Relaxed structures: F-43m AlAs(100) on I4/mmm Rb2HgO2(001)

2 cells of AlAs(100) on 2 of Rb2HgO2(001), with [001] along [1-10]; the film is strained by +2.0% and +2.0% in the plane and −2.0% along its normal. The learned potential PET-MAD placed the film on the substrate, for up to three pairs of terminations. DFT then relaxed up to 6 Å on each side of the interface, with the rest of the substrate held and the rest of the film rigid, and the same atoms of each slab alone.

The strained slab of F-43m AlAs(100) alone (14 Al and 14 As atoms), relaxed in r2SCAN+rVV10:
28
Lattice="4.0872 4.0872 0 -4.0872 4.0872 0 0 0 30.24" pbc="T T F"
As -0.031 1.8 6.69
As -0.032 6.382 6.689
Al -0.032 4.091 6.846
Al 2.012 2.048 8.152
Al 2.012 6.135 8.151
As -2.063 4.091 9.572
As 1.998 4.092 9.572
Al 4.054 4.092 10.949
Al -0.033 4.092 10.966
As -0.035 2.048 12.342
As -0.035 6.135 12.342
Al 2.009 2.048 13.731
Al 2.009 6.135 13.731
As -2.078 4.092 15.119
As 2.009 4.092 15.119
Al -0.035 4.092 16.508
Al 4.052 4.092 16.508
As -0.035 2.048 17.896
As -0.035 6.135 17.896
Al 2.009 2.048 19.285
Al 2.009 6.135 19.285
As -2.078 4.076 20.671
As 2.009 4.108 20.667
Al -0.03 4.099 22.089
Al 4.05 4.1 22.091
Al 2.009 6.151 23.306
As 0.213 2.056 23.53
As -0.282 6.142 23.527

The interface (14 Al, 14 As, 6 Hg, 12 O and 12 Rb atoms), relaxed in r2SCAN+rVV10:
58
Lattice="4.0872 4.0872 0 -4.0872 4.0872 0 0 0 56" pbc="T T F"
Rb -2.037 2.052 7.135
Rb 2.05 2.052 7.135
O 0.009 0.011 7.635
O 0.009 4.098 7.635
Hg 0.004 0.006 9.605
Hg 0.004 4.093 9.605
O 0 0 11.574
O 0 4.087 11.574
Rb -2.044 2.044 11.976
Rb 2.044 2.044 11.976
Rb 0 0 14.335
Rb 0 4.087 14.335
O -2.044 2.044 14.737
O 2.044 2.044 14.737
Hg -2.044 2.044 16.721
Hg 2.044 2.044 16.721
O -2.044 2.044 18.705
O 2.044 2.044 18.705
Rb 0 0 19.108
Rb 0 4.087 19.108
Rb -2.044 2.044 21.466
Rb 2.044 2.044 21.466
O -4.086 4.088 21.856
O 0.001 4.088 21.877
Hg -0.005 4.081 23.847
Hg -0.005 8.168 23.827
O -0.013 4.072 25.8
O 4.072 4.072 25.784
Rb -2.056 6.117 26.397
Rb 2.034 6.116 26.397
As -0.005 8.153 28.79
Al -2.652 4.057 30.628
Al 2.643 4.057 30.628
As -2.048 6.1 31.875
As 2.038 6.1 31.876
Al -0.005 2.035 33.285
Al -0.005 6.077 33.286
As -0.005 4.056 34.688
As -0.005 8.144 34.661
Al -2.049 4.056 36.061
Al 2.038 4.056 36.061
As -2.049 6.1 37.45
As 2.038 6.1 37.45
Al -0.005 2.013 38.838
Al -0.005 6.1 38.838
As -0.005 4.056 40.227
As -0.005 8.144 40.227
Al -2.049 4.056 41.615
Al 2.038 4.056 41.615
As -2.049 6.1 43.004
As 2.038 6.1 43.004
Al -0.031 2.02 44.386
Al 0.02 6.106 44.381
As -0.01 4.066 45.787
As -0.006 8.146 45.78
Al 2.039 3.52 47.055
Al -2.053 4.617 47.06
As 2.01 2.027 48.837

The strained slab of F-43m AlAs(100) alone (14 Al and 14 As atoms), relaxed in r2SCAN+rVV10:
28
Lattice="4.0872 4.0872 0 -4.0872 4.0872 0 0 0 33.6" pbc="T T F"
As -0.008 8.114 6.8
Al -2.612 4.053 8.56
Al 2.597 4.053 8.561
As -2.052 6.097 9.842
As 2.039 6.097 9.843
Al -0.007 6.071 11.249
Al -0.006 2.034 11.252
As -0.004 8.139 12.626
As -0.004 4.053 12.652
Al -2.047 4.054 14.024
Al 2.04 4.054 14.024
As -2.047 6.098 15.412
As 2.04 6.098 15.412
Al -0.004 2.011 16.801
Al -0.004 6.098 16.801
As -0.004 4.054 18.189
As -0.004 8.142 18.189
Al -2.047 4.054 19.578
Al 2.04 4.054 19.578
As -2.047 6.098 20.966
As 2.04 6.098 20.966
Al -0.029 2.018 22.349
Al 0.021 6.104 22.343
As -0.008 4.063 23.749
As -0.005 8.144 23.742
Al 2.041 3.518 25.018
Al -2.052 4.615 25.023
As 2.011 2.025 26.799
